Relaxed structures from a DFT study of Te on Si's site at the 90° Shockley partial in Si (Fd-3m)

They can include metastable forms and reference structures, such as a clean host or a free molecule. Learned potentials proposed many of the starting structures, and made any amorphous part.

The defect in the dipole's cell (Si575Te), relaxed in r2SCAN:
576
Lattice="18.8602 -18.9094 0.0129 21.0645 18.9094 -0.0214 0 0 15.3992" pbc="T T T"
Si 19.659 -16.15 0.009
Si 21.844 -15.347 0.015
Si 21.746 -12.99 0.011
Si 17.318 -12.186 0.01
Si 23.929 -12.161 0.011
Si 10.549 -9.837 0.011
Si 17.274 -9.823 0.009
Si 23.9 -9.821 0.008
Si 19.497 -9.046 0.009
Si 19.519 -6.687 0.01
Si 26.123 -6.702 0.001
Si 8.26 -5.88 0.009
Si 15.074 -5.889 0.005
Si 21.744 -5.902 0.008
Si 28.337 -5.935 0.023
Si 28.372 -3.591 0.034
Si 15.169 -3.525 0.004
Si 21.842 -3.544 0.009
Si 3.683 -2.759 0.018
Si 17.44 -2.752 0.005
Si 24.072 -2.759 0.001
Si 17.738 -0.404 0.014
Si 1.09 0.395 0.024
Si 19.974 0.4 -0.003
Si 20.257 2.748 0.009
Si 7.346 2.79 0
Si 13.746 2.895 0.018
Si 29.263 3.42 0.028
Si 22.504 3.543 0.009
Si 15.955 3.606 0.009
Si 29.363 5.82 0.035
Si 16.018 5.941 0.011
Si 22.618 5.901 0.006
Si 18.228 6.711 0.005
Si 24.863 6.677 0.009
Si 24.894 9.044 0.004
Si 11.645 9.062 -0.008
Si 18.249 9.057 0.006
Si 13.849 9.826 0.027
Si 20.458 9.846 0
Si 27.128 9.828 0.015
Si 20.424 12.201 -0.004
Si 27.105 12.204 0.001
Si 16.018 12.943 -0.009
Si 22.633 12.992 -0.005
Si 22.54 15.351 -0.01
Si 18.113 16.115 -0.015
Si 3.355 -0.4 0.078
Si 7.633 0.428 0.07
Si 13.824 12.159 0.06
Si 30.587 -2.85 0.16
Si 13.35 0.613 0.263
Si 31.104 -0.596 0.665
Si 11.138 0.617 1.254
Si 33.322 -0.587 1.653
Si 11.721 -3.422 1.806
Si 10.582 2.868 1.76
Si 16.357 -16.153 1.93
Si 18.551 -15.344 1.939
Si 18.432 -12.988 1.936
Si 25.03 -12.959 1.922
Si 13.983 -12.177 1.936
Si 20.637 -12.2 1.935
Si 13.931 -9.804 1.927
Si 20.596 -9.847 1.932
Si 27.189 -9.819 1.907
Si 22.801 -9.054 1.934
Si 29.407 -9.095 1.927
Si 9.425 -9.034 1.943
Si 16.165 -9.022 1.937
Si 29.398 -6.775 1.935
Si 16.184 -6.657 1.941
Si 22.817 -6.709 1.933
Si 9.436 -6.631 1.93
Si 18.425 -5.89 1.937
Si 25.027 -5.938 1.927
Si 11.689 -5.82 1.869
Si 25.093 -3.599 1.929
Si 4.836 -3.536 1.948
Si 18.522 -3.531 1.941
Si 33.74 -2.885 1.925
Si 14.057 -2.699 1.909
Si 20.768 -2.744 1.932
Si 27.515 -0.519 1.889
Si 21.044 -0.396 1.916
Si 23.311 0.392 1.868
Si 37.718 0.394 1.907
Si 23.612 2.741 1.924
Si 4.086 2.76 1.931
Si 16.967 2.756 1.939
Te 32.73 3.42 1.874
Si 19.192 3.546 1.936
Si 25.9 3.492 1.922
Si 6.235 3.609 1.904
Si 12.715 3.73 1.922
Si 19.299 5.901 1.931
Si 25.983 5.865 1.926
Si 12.738 6.037 1.932
Si 32.787 6.13 1.933
Si 14.952 6.739 1.936
Si 21.524 6.695 1.931
Si 8.347 6.768 1.862
Si 28.265 9.03 1.94
Si 14.955 9.066 1.947
Si 21.557 9.055 1.929
Si 17.154 9.848 1.93
Si 23.783 9.844 1.928
Si 17.117 12.191 1.927
Si 23.757 12.209 1.924
Si 19.312 12.982 1.923
Si 25.981 13.007 1.927
Si 19.217 15.33 1.914
Si 21.401 16.14 1.914
Si 21.091 18.499 1.922
Si 31.591 -6.006 2.022
Si 27.298 -2.85 1.959
Si 7.059 -2.705 1.956
Si 14.531 -0.372 2.009
Si 4.485 0.413 1.998
Si 16.747 0.402 1.963
Si 28.246 6.631 1.965
Si 31.565 -3.68 2.092
Si 6.797 -0.339 2.106
Si 29.952 2.492 2.066
Si 29.679 0.225 2.323
Si 11.236 -0.341 3.462
Si 34.267 0.304 3.678
Si 9.474 3.684 3.694
Si 26.089 -9.074 3.841
Si 12.782 -9.02 3.846
Si 12.797 -6.623 3.826
Si 10.66 -2.647 3.753
Si 24.275 -0.41 3.832
Si 36.583 -0.426 3.782
Si 1.11 0.403 3.843
Si 26.487 0.362 3.786
Si 13.688 2.783 3.828
Si 36.279 3.557 3.834
Si 9.454 6.008 3.764
Si 24.876 6.682 3.849
Si 24.911 9.058 3.849
Si 20.415 12.191 3.849
Si 27.148 12.252 3.848
Si 22.622 12.983 3.846
Si 22.522 15.339 3.84
Si 18.111 16.136 3.836
Si 19.664 -16.147 3.866
Si 21.846 -15.342 3.868
Si 15.088 -12.989 3.867
Si 21.741 -12.992 3.861
Si 17.31 -12.201 3.862
Si 23.932 -12.195 3.857
Si 23.891 -9.854 3.856
Si 10.544 -9.84 3.869
Si 17.272 -9.836 3.858
Si 19.495 -9.056 3.858
Si 19.52 -6.697 3.858
Si 26.085 -6.749 3.852
Si 28.301 -6.049 3.858
Si 15.058 -5.862 3.864
Si 21.742 -5.906 3.857
Si 8.323 -5.801 3.865
Si 28.312 -3.745 3.868
Si 21.837 -3.551 3.855
Si 34.813 -3.607 3.875
Si 15.128 -3.488 3.87
Si 8.312 -3.387 3.854
Si 3.658 -2.768 3.863
Si 24.06 -2.765 3.852
Si 17.419 -2.74 3.868
Si 3.341 -0.408 3.868
Si 17.722 -0.392 3.924
Si 13.433 0.426 3.901
Si 19.991 0.397 3.875
Si 20.268 2.748 3.858
Si 26.929 2.702 3.903
Si 7.301 2.893 3.855
Si 22.517 3.538 3.852
Si 15.903 3.555 3.858
Si 29.35 5.819 3.918
Si 15.995 5.906 3.86
Si 22.63 5.902 3.851
Si 18.21 6.689 3.854
Si 31.594 6.679 3.887
Si 11.646 6.774 3.852
Si 18.238 9.039 3.851
Si 11.64 9.093 3.859
Si 13.857 9.818 3.878
Si 20.447 9.836 3.853
Si 27.15 9.859 3.858
Si 13.839 12.14 3.91
Si 16.017 12.958 3.86
Si 30.448 -2.881 4.031
Si 34.119 2.656 3.971
Si 29.222 3.426 4.04
Si 7.708 0.603 4.122
Si 29.871 -0.642 4.548
Si 9.911 0.608 5.124
Si 27.666 -0.625 5.535
Si 10.451 2.851 5.626
Si 11.712 -3.43 5.739
Si 33.403 -0.438 5.714
Si 37.705 0.395 5.702
Si 8.361 6.747 5.715
Si 21.11 18.508 5.74
Si 16.332 -16.152 5.792
Si 18.536 -15.351 5.793
Si 18.427 -12.993 5.791
Si 25.028 -12.945 5.796
Si 13.947 -12.198 5.786
Si 20.633 -12.205 5.788
Si 13.918 -9.823 5.77
Si 20.592 -9.85 5.786
Si 27.195 -9.831 5.761
Si 22.799 -9.06 5.781
Si 29.401 -9.069 5.796
Si 9.425 -9.03 5.797
Si 16.153 -9.045 5.781
Si 16.179 -6.679 5.778
Si 22.813 -6.715 5.783
Si 29.394 -6.748 5.805
Si 9.435 -6.633 5.791
Si 31.599 -6.008 5.846
Si 18.422 -5.905 5.782
Si 25.022 -5.948 5.778
Si 11.683 -5.826 5.764
Si 4.82 -3.553 5.78
Si 25.074 -3.614 5.781
Si 18.524 -3.548 5.781
Si 27.282 -2.907 5.774
Si 20.771 -2.755 5.782
Si 33.695 -2.801 5.781
Si 7.029 -2.708 5.77
Si 14.018 -2.691 5.818
Si 21.051 -0.408 5.795
Si 4.323 0.407 5.82
Si 16.588 0.409 5.846
Si 23.284 0.396 5.779
Si 23.567 2.744 5.799
Si 4.089 2.771 5.781
Si 16.954 2.751 5.786
Si 19.187 3.54 5.78
Si 25.828 3.523 5.802
Si 32.839 3.517 5.796
Si 6.244 3.63 5.8
Si 12.662 3.584 5.753
Si 12.707 5.929 5.762
Si 19.297 5.899 5.779
Si 25.971 5.889 5.784
Si 32.79 5.892 5.779
Si 14.918 6.697 5.785
Si 21.524 6.687 5.777
Si 28.228 6.664 5.814
Si 14.938 9.036 5.8
Si 21.556 9.047 5.776
Si 28.258 9.049 5.789
Si 17.145 9.818 5.776
Si 23.781 9.833 5.775
Si 17.12 12.16 5.771
Si 23.752 12.197 5.769
Si 19.306 12.985 5.771
Si 25.973 12.992 5.771
Si 19.217 15.341 5.766
Si 21.405 16.144 5.765
Si 31.569 -3.687 5.899
Si 6.531 -0.374 5.882
Si 14.267 -0.332 5.947
Si 30.615 2.67 5.886
Si 31.215 0.364 6.165
Si 9.817 -0.372 7.308
Si 26.758 0.328 7.547
Si 10.409 -2.68 7.596
Si 24.439 -0.414 7.644
Si 34.515 0.368 7.595
Si 9.473 3.676 7.586
Si 9.447 5.998 7.641
Si 19.659 -16.149 7.718
Si 21.844 -15.346 7.718
Si 15.079 -12.992 7.714
Si 21.748 -12.989 7.713
Si 17.3 -12.199 7.714
Si 23.931 -12.16 7.712
Si 10.55 -9.858 7.716
Si 17.265 -9.834 7.711
Si 23.902 -9.819 7.708
Si 19.49 -9.051 7.711
Si 12.786 -9.048 7.697
Si 26.109 -9.039 7.686
Si 12.815 -6.663 7.675
Si 19.517 -6.691 7.712
Si 26.125 -6.7 7.702
Si 8.258 -5.878 7.713
Si 15.07 -5.894 7.705
Si 21.744 -5.903 7.709
Si 28.338 -5.934 7.725
Si 28.376 -3.589 7.733
Si 34.804 -3.634 7.682
Si 8.185 -3.506 7.699
Si 15.166 -3.528 7.705
Si 21.844 -3.545 7.711
Si 3.682 -2.759 7.719
Si 17.438 -2.755 7.706
Si 24.077 -2.756 7.703
Si 17.734 -0.406 7.715
Si 36.726 -0.411 7.657
Si 1.089 0.396 7.727
Si 19.97 0.399 7.698
Si 20.246 2.749 7.714
Si 27.009 2.689 7.67
Si 34.02 2.704 7.707
Si 7.35 2.79 7.698
Si 13.745 2.895 7.716
Si 22.489 3.543 7.719
Si 15.952 3.606 7.707
Si 36.23 3.553 7.694
Si 29.363 5.827 7.723
Si 16.017 5.941 7.71
Si 22.616 5.9 7.708
Si 31.607 6.648 7.703
Si 11.651 6.739 7.683
Si 18.227 6.711 7.704
Si 24.863 6.676 7.71
Si 24.892 9.043 7.706
Si 11.646 9.061 7.692
Si 18.248 9.057 7.705
Si 13.851 9.824 7.726
Si 20.457 9.848 7.7
Si 27.128 9.826 7.716
Si 20.423 12.203 7.697
Si 27.104 12.203 7.702
Si 16.019 12.94 7.688
Si 22.632 12.993 7.695
Si 22.538 15.352 7.692
Si 18.102 16.133 7.686
Si 3.354 -0.4 7.779
Si 7.634 0.428 7.77
Si 29.323 3.43 7.751
Si 13.826 12.156 7.76
Si 30.59 -2.856 7.857
Si 13.349 0.613 7.962
Si 31.129 -0.611 8.358
Si 11.137 0.617 8.954
Si 33.336 -0.606 9.356
Si 11.719 -3.423 9.505
Si 10.583 2.868 9.459
Si 16.334 -16.145 9.631
Si 18.536 -15.343 9.636
Si 18.431 -12.987 9.635
Si 25.033 -12.958 9.621
Si 13.9 -12.251 9.635
Si 20.638 -12.196 9.634
Si 13.896 -9.859 9.628
Si 20.601 -9.84 9.631
Si 27.191 -9.819 9.607
Si 16.135 -9.059 9.637
Si 29.408 -9.096 9.627
Si 9.431 -9.041 9.643
Si 22.809 -9.042 9.634
Si 29.4 -6.777 9.634
Si 16.167 -6.684 9.64
Si 22.832 -6.692 9.633
Si 9.435 -6.636 9.63
Si 18.413 -5.906 9.637
Si 25.047 -5.911 9.627
Si 11.686 -5.822 9.568
Si 25.132 -3.56 9.629
Si 4.836 -3.537 9.647
Si 18.514 -3.542 9.641
Si 33.743 -2.896 9.625
Si 20.764 -2.751 9.632
Si 14.055 -2.7 9.608
Si 21.039 -0.4 9.616
Si 27.602 -0.432 9.588
Si 23.31 0.39 9.568
Si 37.711 0.403 9.609
Si 23.615 2.739 9.623
Si 4.096 2.761 9.627
Si 16.958 2.756 9.639
Si 32.728 3.387 9.619
Si 19.18 3.547 9.638
Si 25.911 3.487 9.622
Si 6.243 3.61 9.601
Si 12.715 3.73 9.622
Si 32.725 5.804 9.62
Si 19.297 5.902 9.631
Si 25.988 5.864 9.625
Si 12.738 6.037 9.631
Si 14.952 6.739 9.636
Si 21.522 6.696 9.631
Si 8.349 6.768 9.562
Si 28.268 9.026 9.639
Si 14.955 9.066 9.647
Si 21.556 9.056 9.628
Si 17.154 9.847 9.63
Si 23.78 9.845 9.628
Si 17.117 12.19 9.626
Si 23.756 12.209 9.624
Si 19.309 12.988 9.622
Si 25.98 13.006 9.627
Si 19.21 15.338 9.612
Si 21.396 16.142 9.613
Si 21.084 18.501 9.621
Si 31.592 -6.011 9.722
Si 27.349 -2.789 9.66
Si 7.058 -2.703 9.655
Si 14.528 -0.373 9.709
Si 4.486 0.414 9.697
Si 16.743 0.402 9.662
Si 30.376 2.643 9.736
Si 28.251 6.626 9.663
Si 31.569 -3.686 9.791
Si 6.797 -0.338 9.805
Si 29.8 0.336 10.022
Si 11.235 -0.341 11.161
Si 34.252 0.331 11.371
Si 9.475 3.684 11.395
Si 19.678 -16.146 11.549
Si 26.093 -9.069 11.539
Si 12.777 -9.027 11.544
Si 12.793 -6.628 11.523
Si 24.068 -2.76 11.549
Si 10.659 -2.646 11.453
Si 24.286 -0.407 11.527
Si 36.568 -0.418 11.48
Si 1.112 0.403 11.539
Si 26.504 0.367 11.48
Si 33.998 2.7 11.505
Si 13.685 2.783 11.529
Si 22.51 3.539 11.544
Si 36.222 3.536 11.525
Si 9.455 6.008 11.464
Si 24.878 6.68 11.548
Si 24.911 9.057 11.547
Si 20.414 12.191 11.546
Si 27.148 12.249 11.547
Si 22.621 12.983 11.545
Si 22.521 15.34 11.537
Si 18.106 16.144 11.536
Si 21.856 -15.339 11.559
Si 15.075 -13.007 11.551
Si 21.745 -12.989 11.557
Si 17.298 -12.21 11.557
Si 23.935 -12.192 11.555
Si 10.55 -9.868 11.563
Si 17.268 -9.845 11.556
Si 23.895 -9.85 11.554
Si 19.492 -9.058 11.556
Si 19.52 -6.699 11.556
Si 26.092 -6.742 11.551
Si 28.306 -6.042 11.555
Si 15.054 -5.868 11.563
Si 21.744 -5.904 11.556
Si 8.322 -5.799 11.562
Si 28.324 -3.735 11.565
Si 34.814 -3.614 11.575
Si 15.125 -3.492 11.569
Si 21.843 -3.55 11.553
Si 8.311 -3.385 11.552
Si 3.657 -2.769 11.562
Si 17.416 -2.742 11.566
Si 3.342 -0.408 11.566
Si 17.719 -0.393 11.622
Si 13.431 0.426 11.601
Si 19.987 0.396 11.573
Si 20.262 2.747 11.554
Si 26.979 2.695 11.584
Si 7.303 2.893 11.555
Si 15.899 3.555 11.56
Si 29.359 5.818 11.621
Si 15.994 5.907 11.561
Si 22.63 5.902 11.55
Si 31.609 6.635 11.555
Si 18.209 6.69 11.555
Si 11.647 6.772 11.552
Si 18.237 9.04 11.552
Si 11.64 9.092 11.559
Si 13.857 9.817 11.579
Si 20.446 9.836 11.552
Si 27.151 9.856 11.557
Si 13.839 12.139 11.611
Si 16.018 12.954 11.561
Si 30.458 -2.871 11.727
Si 29.322 3.421 11.689
Si 7.708 0.603 11.822
Si 29.896 -0.621 12.233
Si 9.911 0.608 12.824
Si 27.682 -0.618 13.228
Si 10.449 2.851 13.328
Si 16.361 -16.149 13.448
Si 11.711 -3.43 13.438
Si 33.401 -0.448 13.398
Si 37.71 0.394 13.395
Si 32.863 3.512 13.448
Si 8.361 6.747 13.413
Si 21.112 18.507 13.436
Si 18.558 -15.349 13.469
Si 18.431 -12.991 13.481
Si 25.028 -12.945 13.494
Si 13.952 -12.196 13.474
Si 20.636 -12.202 13.484
Si 13.921 -9.822 13.466
Si 20.595 -9.848 13.483
Si 27.195 -9.831 13.459
Si 22.801 -9.057 13.478
Si 29.4 -9.069 13.494
Si 9.426 -9.034 13.482
Si 16.156 -9.044 13.478
Si 16.181 -6.677 13.477
Si 22.816 -6.712 13.481
Si 29.393 -6.748 13.503
Si 9.435 -6.636 13.482
Si 31.597 -6.005 13.545
Si 18.424 -5.904 13.48
Si 25.026 -5.944 13.476
Si 11.682 -5.826 13.461
Si 4.821 -3.553 13.478
Si 25.081 -3.609 13.48
Si 18.526 -3.547 13.479
Si 27.291 -2.9 13.47
Si 20.773 -2.753 13.479
Si 33.694 -2.807 13.478
Si 7.029 -2.708 13.469
Si 14.018 -2.692 13.518
Si 21.054 -0.405 13.49
Si 4.323 0.407 13.518
Si 16.588 0.409 13.546
Si 23.289 0.398 13.472
Si 23.577 2.747 13.476
Si 4.089 2.772 13.477
Si 16.954 2.751 13.485
Si 19.188 3.54 13.479
Si 25.844 3.52 13.475
Si 6.244 3.63 13.498
Si 12.661 3.584 13.456
Si 12.706 5.929 13.463
Si 19.296 5.899 13.478
Si 25.974 5.887 13.484
Si 32.797 5.887 13.474
Si 14.918 6.697 13.486
Si 21.525 6.687 13.475
Si 28.233 6.658 13.517
Si 14.937 9.036 13.501
Si 21.556 9.047 13.474
Si 28.26 9.046 13.49
Si 17.144 9.818 13.478
Si 23.782 9.832 13.473
Si 17.119 12.16 13.473
Si 23.752 12.197 13.467
Si 19.307 12.981 13.469
Si 25.973 12.992 13.47
Si 19.22 15.337 13.458
Si 21.407 16.143 13.463
Si 31.566 -3.684 13.601
Si 6.53 -0.374 13.581
Si 14.266 -0.332 13.647
Si 30.636 2.673 13.605
Si 31.223 0.365 13.876
Si 9.817 -0.372 15.009
Si 26.753 0.318 15.244
Si 34.227 2.65 15.188
Si 10.41 -2.68 15.296
Si 24.435 -0.416 15.341
Si 34.543 0.315 15.277
Si 9.469 3.676 15.287
Si 9.445 5.999 15.341
Si 15.101 -12.971 15.398
Si 12.792 -9.041 15.393
Si 26.108 -9.04 15.384
Si 12.818 -6.658 15.372
Si 34.805 -3.63 15.383
Si 8.186 -3.508 15.397
Si 36.752 -0.435 15.352
Si 26.982 2.686 15.361
Si 36.34 3.58 15.363
Si 11.649 6.74 15.383
Si 31.6 6.681 15.374
